Relaxed structures: AuNb on amorphous Al2O3

The learned potential PET-MAD made the oxide and the electrode by melting and quenching. DFT then relaxed the atoms toward forces of 0.1 eV/Å.

A periodic stack of oxide and electrode (Al58Au35Nb34O87), relaxed in r2SCAN:
214
Lattice="10.5 0 0 0 10.5 0 0 0 28.1131" pbc="T T T"
O 8.858 2.395 0.145
O 0.767 6.642 0.303
O 4.407 10.199 0.251
Al 1.534 3.021 0.37
O 9.008 5.765 0.509
O 6.427 6.661 0.459
O 8.849 8.312 0.476
Al 8.4 10.117 0.533
Al 4.69 1.299 0.718
O 3.309 2.471 0.655
O 0.12 3.902 1.127
O 0.896 1.397 1.23
Al 5.112 5.739 1.192
O 1.926 9.206 1.247
Al 7.454 7.719 1.379
O 3.494 6.371 1.458
O 6.956 9.354 1.571
Al 10.422 5.602 1.689
Al 9.183 2.363 1.918
O 8.605 0.635 2.006
O 5.819 1.361 2.076
O 7.835 3.418 2.51
O 5.76 4.988 2.603
Al 6.911 0.048 2.839
Al 0.84 1.043 2.944
O 1.094 6.247 2.885
Al 2.013 9.366 2.927
O 7.38 6.998 2.987
Al 2.793 6.476 3.051
Al 6.445 2.552 3.237
Al 7.628 5.129 3.152
O 9.391 5.47 3.286
O 10.327 2.375 3.414
O 2.499 0.535 3.464
O 0.319 9.878 3.459
O 2.79 8.079 3.83
O 3.301 5.131 4.004
O 6.048 9.389 4.122
O 7.245 1.238 4.176
O 5.116 3.031 4.234
Al 5.105 4.84 4.35
Al 0.115 6.128 4.391
Al 6.586 7.7 4.389
O 7.038 4.685 4.772
O 5.277 6.609 4.874
Al 0.136 3.018 5.077
O 0.409 7.668 5.232
Al 0.043 9.42 5.157
Al 2.553 0.814 5.261
O 0.807 4.718 5.279
O 1.576 2.183 5.503
Al 2.604 4.861 5.647
Al 2.435 8.178 5.635
O 4.265 0.951 5.711
Al 5.301 9.997 5.675
Al 7.861 1.259 5.838
O 9.067 2.701 5.835
O 7.644 7.796 5.797
O 1.705 9.807 5.77
Al 4.961 2.621 5.987
O 9.191 10.22 5.961
Al 7.795 3.943 6.209
O 4.13 4.171 6.202
O 4.184 8.695 6.153
O 2.832 6.551 6.284
O 6.668 2.575 6.495
Al 4.595 6.965 6.51
O 6.764 10.415 6.581
Al 8.015 9.209 6.87
O 8.361 5.25 7.135
Al 7.481 6.697 7.306
O 5.792 6.671 7.658
O 8.028 8.133 8.247
Au 3.514 1.715 8.62
Au 2.851 9.524 8.681
Au 1.364 3.551 9.114
Au 2.888 5.881 9.125
Au 0.741 0.757 9.34
Au 5.82 3.058 9.359
Au 5.844 0.175 9.837
Au 8.717 2.75 9.766
Au 8.676 10.385 10.039
Au 8.179 5.489 10.122
Nb 6.889 7.981 10.101
Au 1.332 8.034 10.422
Au 5.365 5.731 10.69
Au 4.262 8.353 10.772
Nb 3.49 3.379 10.902
Au 0.207 5.283 11.097
Nb 3.121 0.314 11.202
Nb 0.386 2.515 11.507
Au 9.314 8.032 11.499
Nb 6.91 3.735 11.797
Nb 2.699 6.084 11.837
Nb 0.527 10.269 12.017
Nb 6.848 9.412 12.237
Au 8.285 1.382 12.398
Au 5.441 1.592 12.447
Nb 7.354 6.435 12.789
Nb 4.603 4.386 13.113
Nb 2.619 1.795 13.158
Nb 4.819 7.284 13.23
Nb 2.206 8.504 13.319
Au 9.171 4.202 13.458
Nb 1.584 4.202 13.603
Nb 0.166 6.6 13.6
Au 4.484 9.967 13.821
Au 10.397 1.594 14.112
Nb 9.502 9.188 14.201
Au 6.643 3.115 14.685
Nb 7.251 0.39 14.776
Nb 2.693 6.134 15.191
Nb 6.501 8.419 15.199
Au 5.863 5.743 15.319
Au 2.027 10.455 15.309
Au 3.879 3.469 15.455
Au 8.73 6.487 15.501
Nb 9.043 3.188 16.019
Nb 4.787 1.022 16.091
Nb 3.706 8.368 16.143
Nb 1.415 2.665 16.206
Nb 0.769 8.015 16.161
Nb 10.029 0.355 16.518
Nb 0.305 5.026 16.953
Au 8.383 8.931 17.113
Nb 7.5 1.52 17.309
Au 5.823 3.766 17.562
Au 4.328 6.138 17.808
Au 6.932 6.71 17.943
Nb 2.809 0.669 17.983
Nb 5.795 10.002 17.978
Nb 2.951 3.674 18.068
Nb 10.333 2.023 18.434
Au 8.398 4.342 18.393
Nb 1.727 6.569 18.441
Nb 9.587 7.01 18.654
Au 0.625 9.552 18.677
Au 3.561 8.723 18.931
Nb 4.945 1.77 19.196
Au 8.213 0.245 19.565
Au 0.33 4.269 19.785
Au 2.112 2.132 20.225
O 2.011 6.499 20.53
O 4.73 4.992 20.673
O 9.636 7.43 20.744
O 5.55 1.846 21.124
Al 6.313 5.259 21.304
O 7.507 3.964 21.42
Al 3.464 5.906 21.383
O 6.829 6.9 21.462
Al 6.601 0.387 21.63
Al 0.602 6.815 21.553
Al 9.293 3.995 21.846
Al 8.312 7.822 21.846
O 7.337 9.269 21.854
O 4.14 7.306 22.312
Al 5.717 8.247 22.301
Al 6.103 2.927 22.435
O 10.437 5.37 22.447
O 5.108 9.976 22.442
O 2.654 5.314 22.867
O 1.235 7.777 22.884
O 7.186 1.531 22.958
O 5.857 4.64 23.106
O 9.279 3.293 23.444
O 8.976 7.571 23.492
O 4.674 2.191 23.636
Al 4.397 0.321 23.746
Al 1.135 4.945 23.708
Al 2.808 7.039 23.7
O 6.31 7.641 23.868
O 2.695 0.763 24.226
Al 8.293 2.123 24.189
Al 5.733 5.981 24.229
Al 2.984 2.55 24.326
O 1.41 3.306 24.363
Al 0.071 7.597 24.381
O 3.216 8.671 24.678
O 1.295 6.332 24.826
O 4.15 6.311 24.917
Al 7.827 7.627 24.927
O 0.344 9.353 24.903
O 9.596 1.342 25.146
Al 2.006 9.879 25.107
O 5.254 0.347 25.314
O 7.899 9.434 25.358
Al 5.359 2.115 25.53
O 7.096 2.411 25.494
Al 0.16 2.784 25.588
O 6.955 6.043 25.563
Al 9.47 10.156 25.716
O 3.852 3.067 25.762
O 9.421 7.357 25.944
Al 4.233 7.77 25.872
O 9.939 4.163 26.274
Al 6.41 9.894 26.281
O 5.701 8.362 26.484
O 2.08 10.126 26.855
O 1.1 2.106 26.954
Al 6.561 5.537 27.172
Al 7.302 2.287 27.348
O 3.165 7.622 27.276
O 9.845 10.299 27.448
O 7.261 0.417 27.46
O 5.448 2.271 27.463
Al 3.917 3.567 27.454
O 7.396 4.095 27.511
Al 9.745 7.12 27.641
O 2.37 4.499 27.746
O 4.916 4.993 27.7
Al 0.876 0.534 27.796
Al 9.169 4.129 27.806
Al 2.417 6.226 28.059
Al 3.053 9.232 28.067

A periodic stack of oxide and electrode (Al58Au35Nb34O87), relaxed in r2SCAN:
214
Lattice="10.5 0 0 0 10.5 0 0 0 28.071" pbc="T T T"
O 2.252 1.732 0.274
O 6.996 2.42 0.29
O 6.719 7.488 0.547
O 2.087 9.757 0.611
Al 8.137 1.159 0.835
Al 2.056 7.903 0.758
Al 0.196 9.899 0.941
O 3.983 7.946 0.994
O 4.979 3.611 1.098
O 0.154 3.119 1.216
Al 6.812 4.103 1.161
Al 1.279 4.592 1.303
O 2.115 6.299 1.561
Al 2.326 0.734 1.683
O 0.408 8.224 1.658
O 10.243 5.323 2.025
O 6.512 5.52 2.317
Al 7.069 7.173 2.307
O 0.741 0.449 2.358
O 8.552 0.573 2.376
Al 4.01 3.289 2.542
O 7.846 3.55 2.476
Al 9.581 3.723 2.477
O 2.483 4.166 2.705
Al 10.335 6.94 2.718
Al 4.335 8.12 2.716
O 3.568 1.52 2.76
O 8.629 7.282 3.14
O 6.041 8.404 3.078
Al 2.483 5.874 3.22
Al 9.889 0.843 3.46
O 3.472 9.388 3.58
O 3.967 6.663 3.691
O 9.929 2.63 3.835
O 5.025 3.748 3.918
Al 6.913 4.494 3.905
O 1.056 6.547 3.986
Al 4.036 0.503 4.122
O 5.766 0.367 4.572
O 8.785 5.028 4.576
Al 6.271 9.157 4.731
O 9.957 10.31 4.804
O 6.601 6.112 4.866
Al 8.32 6.79 4.952
O 7.288 3.082 5.099
Al 9.042 3.393 5.19
Al 4.943 6.555 5.265
O 7.728 8.562 5.411
Al 4.229 3.688 5.54
Al 3.191 8.972 5.533
O 3.148 0.252 5.64
O 4.893 8.325 5.574
Al 6.488 1.635 5.729
O 2.644 2.924 5.659
Al 0.894 6.653 5.799
O 9.79 7.419 5.837
Al 9.36 9.19 5.942
O 2.105 7.847 6.119
O 4.232 5.285 6.154
O 4.933 2.248 6.33
O 0.891 5.038 6.38
O 9.974 2.632 6.468
O 7.721 0.793 6.557
Al 1.151 3.372 6.566
Al 3.261 1.563 6.911
Al 9.237 1.184 7.319
O 9.953 10.007 7.46
O 1.749 2.176 7.773
Au 6.755 8.994 8.512
Au 4.073 10.232 8.505
Au 4.598 4.942 8.627
Au 7.171 6.232 8.655
Au 4.296 7.607 8.982
Au 7.019 3.518 9.2
Nb 0.134 9.859 9.438
Au 9.988 4.586 9.549
Au 4.37 2.292 9.612
Au 9.059 1.802 9.662
Nb 1.25 2.122 9.712
Au 9.444 7.272 10.011
Au 1.699 7.628 9.974
Au 2.354 4.715 10.288
Nb 2.553 0.088 10.751
Au 8.254 9.765 10.757
Nb 6.394 7.632 10.9
Au 5.593 10.382 10.87
Nb 5.172 4.563 11.281
Nb 7.771 5.263 11.484
Nb 6.907 2.231 11.719
Au 3.792 6.955 11.785
Nb 0.465 5.765 12.014
Nb 10.297 0.479 12.122
Au 9.614 3.208 12.055
Nb 4.307 1.936 12.407
Au 1.695 2.503 12.411
Nb 1.212 8.627 12.6
Nb 9.097 7.721 12.754
Nb 4.452 9.367 13.126
Au 3.123 4.602 13.344
Nb 7.297 9.571 13.433
Nb 6.459 6.732 13.516
Nb 5.978 3.891 13.941
Nb 2.266 0.264 14.027
Au 8.255 1.805 14.122
Nb 8.677 4.742 14.173
Nb 3.05 7.407 14.384
Nb 5.573 0.986 14.539
Au 0.409 6.328 14.644
Nb 9.962 10.135 14.672
Au 0.68 3.24 14.916
Nb 3.636 2.668 15.434
Au 4.535 5.596 15.555
Nb 8.593 7.702 15.612
Nb 5.72 8.384 15.63
Nb 1.176 8.597 16.046
Nb 7.098 5.581 16.331
Nb 3.802 10.015 16.318
Nb 7.401 10.435 16.283
Nb 7.08 2.85 16.447
Nb 1.595 1.086 16.581
Nb 1.966 5.203 16.61
Nb 9.486 1.963 16.741
Nb 9.592 4.988 16.854
Nb 3.17 7.524 17.338
Au 9.732 9.755 17.64
Au 4.803 3.809 17.754
Au 0.449 7.09 18.18
Au 5.702 9.527 18.341
Au 1.898 3.166 18.401
Au 8.212 7.379 18.448
Au 3.933 1.25 18.464
Au 5.561 6.69 18.471
Au 1.919 9.686 18.675
Au 7.668 1.165 18.762
Au 7.4 4.505 18.876
Au 9.794 3.187 19.09
Au 3.109 5.539 19.275
Al 3.226 0.561 20.896
O 4.577 1.848 21.023
O 7.712 8.408 20.987
O 2.035 9.796 21.102
O 7.439 0.872 21.176
O 9.941 3.367 21.447
O 4.524 4.515 21.403
O 9.862 0.597 21.473
O 2.187 2.006 21.531
Al 8.823 2.025 21.633
Al 8.516 9.814 21.645
O 4.641 9.999 21.699
Al 5.787 0.876 21.804
Al 3.63 3.104 21.867
Al 0.633 10.029 22.039
Al 7.288 7.147 22.062
O 5.459 7.182 22.132
Al 0.989 3.137 22.19
O 7.2 5.299 22.408
O 9.976 8.753 22.386
O 2.166 4.397 22.517
Al 5.394 5.45 22.481
Al 4.566 8.587 22.713
O 8.262 2.551 23.284
O 5.995 1.412 23.432
O 8.1 10.093 23.384
Al 8.111 4.311 23.618
O 3.892 2.932 23.709
O 7.866 7.451 23.703
O 3.136 8.545 23.795
O 1.019 10.448 23.768
O 0.615 2.722 23.914
Al 3.143 4.507 23.966
Al 9.159 8.68 23.994
O 4.699 5.405 24.166
O 5.509 8.936 24.201
Al 7.625 1.077 24.278
O 9.531 4.914 24.499
Al 1.648 9.018 24.601
Al 0.351 1.227 24.787
Al 4.991 1.98 24.806
O 0.17 8.12 24.926
Al 0.452 4.066 25.044
Al 6.822 8.102 24.986
O 7.206 4.417 25.179
Al 4.097 9.418 25.233
O 9.217 0.836 25.332
O 2.011 4.948 25.252
O 3.921 0.697 25.382
O 6.512 1.107 25.734
O 8.203 8.907 25.711
Al 5.564 5.074 25.755
O 6.438 6.766 26.121
O 2.489 9.426 26.093
O 1.291 1.457 26.218
O 4.99 3.353 26.197
Al 8.695 4.626 26.257
O 10.09 3.526 26.532
Al 0.003 7.615 26.618
O 5.177 8.986 26.689
O 9.254 6.38 26.801
Al 8.929 10.241 26.752
Al 2.77 0.627 26.913
Al 2.523 5.575 26.891
O 4.261 6.018 26.935
Al 5.98 0.049 27.047
O 1.591 7.087 27.225
Al 7.65 6.637 27.428
O 10.104 9.091 27.471
Al 0.605 2.393 27.706
Al 5.067 7.496 27.691
O 4.64 0.913 27.82
Al 5.278 2.55 27.775
O 1.872 4.276 27.785
O 7.506 4.902 27.753
O 7.503 10.334 27.875
O 9.792 0.951 28.055

A periodic stack of oxide and electrode (Al58Au35Nb34O87), relaxed in r2SCAN:
214
Lattice="10.5 0 0 0 10.5 0 0 0 28.5775" pbc="T T T"
O 8.597 8.573 0.239
O 0.859 0.846 0.41
O 6.347 0.207 0.453
O 8.516 2.06 0.601
O 6.01 7.585 0.607
Al 6.731 6.017 0.787
Al 6.913 9.044 0.836
Al 9.671 7.314 0.91
Al 10.043 1.588 1.284
Al 2.365 1.531 1.406
Al 3.642 6.148 1.372
O 5.207 5.157 1.451
Al 2.166 8.829 1.629
O 8.291 6.47 1.744
Al 7.349 1.075 1.843
O 0.662 7.759 1.888
O 3.381 2.885 2.078
O 6.243 2.323 2.309
O 3.457 7.748 2.322
O 0.841 2.247 2.449
Al 5.074 3.556 2.421
O 2.34 5.344 2.369
O 2.494 10.46 2.355
O 7.154 9.755 2.505
O 9.11 0.953 2.686
Al 1.192 6.473 3.135
Al 8.416 6.098 3.437
Al 2.619 3.758 3.452
O 10.161 5.695 3.601
Al 10.337 1.524 3.8
O 4.334 4.287 3.911
O 7.443 4.761 3.93
Al 2.487 0.367 4.082
Al 7.044 9.064 4.092
Al 3.764 7.913 4.153
O 8.238 7.684 4.292
O 1.867 7.517 4.4
O 5.618 8.061 4.379
O 2.83 2.053 4.489
O 0.776 0.216 4.6
O 9.85 2.835 4.798
O 1.617 4.547 4.757
O 3.514 9.628 4.779
Al 10.331 4.539 5.011
Al 4.542 4.954 5.501
O 4.001 6.653 5.5
O 7.063 10.319 5.458
O 5.553 2.49 5.613
Al 7.466 4.464 5.648
Al 3.872 2.284 5.923
O 8.977 5.529 5.911
Al 8.749 7.319 5.979
Al 5.624 7.291 6.064
Al 1.392 7.595 6.124
O 10.199 8.298 6.106
O 6.091 5.471 6.198
Al 0.334 9.999 6.221
Al 6.809 1.52 6.252
O 7.949 2.9 6.465
O 3.502 3.937 6.555
Al 1.882 4.603 6.591
Al 3.546 9.764 6.596
Al 9.692 2.466 6.651
O 9.854 0.763 6.802
O 0.358 3.777 6.827
O 7.265 7.888 6.756
O 1.88 9.192 6.778
O 3.516 0.941 6.931
O 4.974 8.796 6.99
O 1.566 6.205 7.053
Al 6.619 9.52 7.078
O 6.51 0.63 7.781
Au 9.89 4.912 8.921
Au 9.629 7.73 9.047
Au 3.206 1.578 9.242
Au 5.647 5.324 9.199
Au 10.181 1.986 9.56
Au 7.685 3.493 9.671
Au 8.605 10.141 9.732
Nb 6.004 0.725 9.849
Au 1.063 10.06 9.916
Au 3.319 6.639 10.037
Au 3.829 9.407 10.367
Nb 5.285 2.96 10.829
Au 2.403 3.897 10.897
Nb 8.092 6.027 10.867
Au 0.706 6.365 10.862
Au 6.545 8.596 11.04
Nb 7.815 1.624 11.632
Nb 10.065 3.922 11.615
Nb 2.739 1.296 11.806
Nb 5.319 6.05 11.782
Nb 9.468 8.471 11.852
Nb 1.602 8.645 12.288
Au 0.063 0.843 12.378
Au 5.172 0.676 12.66
Nb 7.259 4.457 12.807
Nb 2.635 5.923 12.839
Nb 4.27 8.504 13.029
Au 4.316 3.655 13.328
Nb 10.297 6 13.521
Nb 7.509 7.447 13.539
Au 7.771 10.269 13.575
Nb 1.518 3.085 13.689
Nb 9.137 2.768 13.88
Nb 10.293 9.246 14.205
Au 2.466 10.487 14.396
Nb 5.17 6.297 14.545
Nb 6.413 2.189 14.58
Nb 5.358 9.697 15.066
Nb 2.438 7.738 15.173
Nb 7.957 5.075 15.323
Nb 2.868 4.981 15.546
Au 0.314 1.425 15.702
Nb 3.399 2.189 15.752
Nb 0.272 4.326 15.994
Au 9.756 7.231 15.973
Nb 8.4 10.147 16.23
Au 5.545 4.105 16.447
Au 6.951 7.587 16.378
Nb 8.418 2.611 16.672
Nb 0.816 9.485 16.829
Nb 6.11 0.957 16.954
Au 3.57 9.735 17.058
Nb 4.342 6.919 17.223
Nb 1.365 6.666 17.592
Nb 8.634 5.446 17.883
Nb 2.485 4.184 18.124
Au 1.919 1.342 18.234
Nb 9.696 0.724 18.476
Au 4.422 2.202 18.731
Au 10.361 3.432 18.658
Au 9.573 8.224 18.736
Au 7.237 9.667 18.861
Au 7.229 2.984 19.05
Au 5.143 4.797 19.189
Au 6.752 6.938 19.183
Au 1.781 9.094 19.336
Au 4.673 8.83 19.361
Au 3.031 6.49 19.721
Au 0.135 5.908 19.918
O 9.336 0.958 20.569
Al 8.536 9.893 21.161
Al 8.223 2.129 21.407
O 10.21 9.307 21.711
O 2.563 9.727 21.745
O 6.985 3.387 21.885
O 7.389 0.571 22.017
O 4.779 1.401 22.034
O 3.195 6.62 21.997
O 1.37 1.712 22.132
O 6.718 5.931 22.145
O 9.579 6.066 22.238
O 5.237 8.831 22.17
Al 1.019 10.37 22.215
O 9.339 3.302 22.265
Al 3.464 8.348 22.321
O 8.02 8.465 22.326
O 3.632 3.616 22.358
Al 8.108 4.877 22.449
Al 3.112 1.841 22.483
Al 5.386 3.075 22.46
Al 6.509 7.579 22.535
Al 9.681 7.817 22.515
Al 5.794 0.023 22.578
Al 0.424 3.051 22.946
Al 2.89 5.166 22.934
O 1.17 4.686 23.251
O 0.194 7.525 24
O 0.894 10.129 23.952
Al 10.293 5.749 24.06
O 3.151 8.169 24.065
O 3.095 1.383 24.199
O 5.507 2.947 24.232
O 8.429 5.313 24.25
O 5.558 0.046 24.314
O 6.117 7.456 24.316
O 3.818 5.46 24.473
O 0.445 2.454 24.606
Al 4.397 7.136 24.893
Al 1.502 8.569 24.88
Al 1.567 0.888 25.009
Al 4.672 1.519 25.09
Al 7.239 6.295 25.197
Al 4.889 4.237 25.32
O 0.136 5.217 25.808
O 5.969 5.399 25.938
Al 5.678 9.585 25.861
O 2.135 9.881 26.037
O 3.951 2.993 26.125
Al 0.331 3.334 26.188
O 1.87 7.279 26.223
O 4.534 8.197 26.347
O 8.438 6.919 26.386
O 7.235 9.362 26.474
O 4.894 0.516 26.576
O 1.358 1.67 26.662
O 10.221 9.47 26.896
O 9.25 3.552 26.994
Al 8.696 8.674 26.987
Al 9.16 5.421 27.133
Al 2.735 2.656 27.29
Al 1.414 5.876 27.26
Al 3.039 8.07 27.313
O 1.676 4.07 27.354
Al 1.134 10.305 27.495
O 6.228 2.68 27.712
Al 7.809 3.21 28.024
Al 5.296 1.294 28.095
O 10.373 6.223 28.238
O 7.721 5 28.283
O 2.93 6.507 28.344
O 3.485 1.629 28.523
O 2.283 9.161 28.495

A periodic stack of oxide and electrode (Al58Au35Nb34O87), relaxed in r2SCAN:
214
Lattice="10.5 0 0 0 10.5 0 0 0 28.0464" pbc="T T T"
O 8.079 3.043 0.11
O 9.029 5.659 0.136
O 8.337 0.297 0.209
Al 5.016 5.036 0.507
O 5.422 3.24 0.686
Al 7.798 6.909 0.701
O 6.015 6.434 0.753
O 3.292 5.187 0.995
O 4.71 0.575 1.09
O 3.882 8.386 1.078
Al 2.217 7.476 1.259
Al 3.042 10.048 1.323
Al 0.901 1.988 1.35
O 0.766 6.24 1.374
Al 7.029 3.089 1.548
O 7.182 8.419 1.668
Al 8.66 0.521 1.886
O 1.693 3.407 1.905
Al 5.454 7.939 1.917
O 2.282 1.03 1.999
O 1.605 9.034 2.013
O 7.14 1.415 2.372
O 9.972 1.676 2.37
O 8.479 6.522 2.409
Al 2.235 5.019 2.519
O 9.373 9.609 2.582
Al 5.527 0.664 2.663
O 6.824 4.343 2.692
Al 10.178 6.163 2.818
O 2.706 6.754 2.88
Al 8.381 8.236 3.034
Al 2.87 2.414 3.104
O 5.375 9.47 3.085
O 5.346 6.9 3.441
O 3.435 4.091 3.538
Al 0.578 9.092 3.515
O 4.465 1.663 3.66
O 0.719 5.071 3.718
Al 6.635 5.655 3.819
O 10.063 7.626 3.875
Al 10.487 1.578 4.06
O 1.639 2.087 4.358
Al 3.512 7.246 4.364
O 0.115 10.421 4.633
O 7.609 8.317 4.656
Al 5.984 9.061 4.719
O 1.991 8.491 4.849
O 9.164 2.208 5.043
O 8.062 5.674 5.034
O 6.199 0.29 5.203
Al 4.059 4.478 5.152
O 5.718 5.006 5.294
Al 1.196 5.171 5.417
O 2.921 5.84 5.434
O 4.481 8.429 5.438
Al 4.858 1.636 5.464
Al 7.604 1.347 5.69
Al 8.947 7.214 5.721
O 6.454 2.647 5.835
O 3.729 2.996 6.02
Al 7.25 4.299 6.015
O 3.383 0.612 6.055
Al 2.135 2.09 6.103
Al 3.14 9.386 6.116
O 0.194 6.379 6.162
O 1.021 3.669 6.299
Al 1.031 7.906 6.4
Al 10.028 10.405 6.37
O 9.96 8.674 6.462
Al 9.97 2.822 6.64
O 0.576 1.316 6.824
O 8.49 0.504 6.868
O 8.592 3.807 7.067
O 2.217 8.666 7.391
Au 7.575 7.351 7.959
Au 9.297 5.321 8.757
Au 6.895 0.65 8.929
Au 1.426 1.135 9.393
Au 4.132 0.141 9.476
Au 5.565 3.151 9.509
Au 1.006 3.816 9.558
Au 3.556 5.193 9.768
Au 8.552 2.452 10.111
Au 6.595 5.856 10.172
Au 6.541 8.769 10.205
Au 1.582 9.048 10.155
Au 9.384 10.211 10.162
Nb 0.912 6.505 10.342
Nb 4.027 7.771 10.533
Nb 9.02 7.383 10.565
Nb 3.296 2.61 10.927
Nb 5.907 0.828 11.519
Nb 9.411 4.649 11.551
Nb 0.561 2.21 11.843
Nb 6.744 3.655 12.082
Nb 1.913 4.87 12.197
Au 3.064 0.23 12.29
Au 4.72 5.748 12.372
Nb 0.311 9.886 12.548
Au 8.055 9.119 12.632
Nb 8.715 1.535 12.731
Nb 2.547 7.88 12.745
Nb 5.178 8.792 12.8
Nb 7.619 6.304 12.951
Nb 10.45 7.074 13.311
Nb 4.546 2.929 13.381
Nb 6.683 0.771 14.145
Nb 2.123 2.276 14.159
Nb 10.436 4.333 14.192
Nb 2.801 5.173 14.567
Nb 4.235 0.099 14.713
Nb 7.722 3.504 14.656
Nb 5.747 5.49 14.91
Nb 1.531 9.565 14.885
Nb 10.269 1.485 14.999
Au 6.748 8.291 15.039
Nb 9.385 9.239 15.095
Au 3.881 7.717 15.274
Nb 8.644 6.269 15.692
Nb 0.954 6.926 15.978
Nb 4.656 2.745 16.138
Au 7.783 1.356 16.573
Au 2.403 1.127 16.736
Nb 1.64 3.947 16.716
Au 9.488 3.649 16.815
Au 5.627 10.085 16.962
Nb 3.994 5.398 17.055
Au 6.833 4.499 17.332
Nb 5.9 7.219 17.461
Nb 2.847 8.929 17.502
Au 0.269 9.871 17.48
Au 8.352 8.392 17.637
Au 9.757 6.103 18.199
Au 1.999 6.226 18.608
Au 0.562 2.033 18.712
Au 5.847 2.123 18.656
Au 3.207 3.093 18.848
Nb 3.847 0.189 19.049
Au 8.662 0.247 19.037
Au 8.443 2.952 19.238
Au 5.17 5.194 19.518
Au 4.153 7.774 19.585
Au 6.36 9.408 19.576
O 9.701 5.992 20.48
O 3.132 0.404 21.052
O 0.289 0.558 21.073
Al 9.23 4.662 21.501
Al 10.432 7.224 21.491
O 1.463 8.241 21.531
Al 1.568 10.027 21.517
Al 9.76 1.613 21.933
O 10.386 3.334 21.888
O 7.545 4.373 21.92
O 8.029 1.599 22.041
O 5.157 2.868 22.047
Al 3.756 1.743 22.053
O 1.107 5.913 22.289
O 9.299 8.239 22.278
Al 6.882 2.82 22.429
O 6.516 7.215 22.414
O 2.778 3.203 22.456
Al 1.305 4.138 22.598
Al 2.35 7.14 22.793
O 3.653 5.826 22.94
O 3.82 8.265 22.97
Al 4.313 4.169 23.055
Al 7.78 8.378 23.082
O 9.252 5.554 23.161
Al 7.462 5.807 23.186
O 1.842 10.286 23.308
Al 5.028 6.947 23.387
O 4.259 0.855 23.598
O 9.794 1.038 23.677
O 5.91 5.038 23.688
O 7.2 9.862 23.663
Al 3.489 9.77 23.769
Al 8.015 0.81 24.077
O 6.786 2.172 24.169
O 0.974 4.404 24.304
Al 0.066 5.993 24.32
O 1.372 7.342 24.442
Al 0.716 0.491 24.474
O 7.8 7.205 24.478
O 4.424 3.491 24.748
Al 5.149 1.89 24.776
O 5.203 6.852 25.206
O 1.355 1.901 25.401
O 3.386 9.17 25.425
Al 5.35 5.01 25.468
Al 0.566 3.501 25.725
O 8.286 0.543 25.897
O 9.918 5.798 25.944
Al 6.83 7.267 25.943
Al 1.755 8.391 25.887
O 0.879 9.965 25.902
O 9.377 3.161 26.087
O 6.965 5.283 26.294
O 4.957 1.122 26.383
O 6.01 9.14 26.624
Al 4.429 9.861 26.678
Al 8.531 4.601 26.835
Al 1.679 0.942 26.89
O 4.327 4.809 26.912
Al 7.672 9.706 27.01
O 1.188 4.478 27.125
Al 8.928 1.724 27.183
O 8.022 7.926 27.2
O 1.542 7.433 27.396
O 2.89 2.418 27.601
Al 2.805 4.191 27.627
Al 0.255 6.046 27.576
O 2.875 10.299 27.592
O 0.26 1.51 27.834
Al 4.532 1.888 27.961
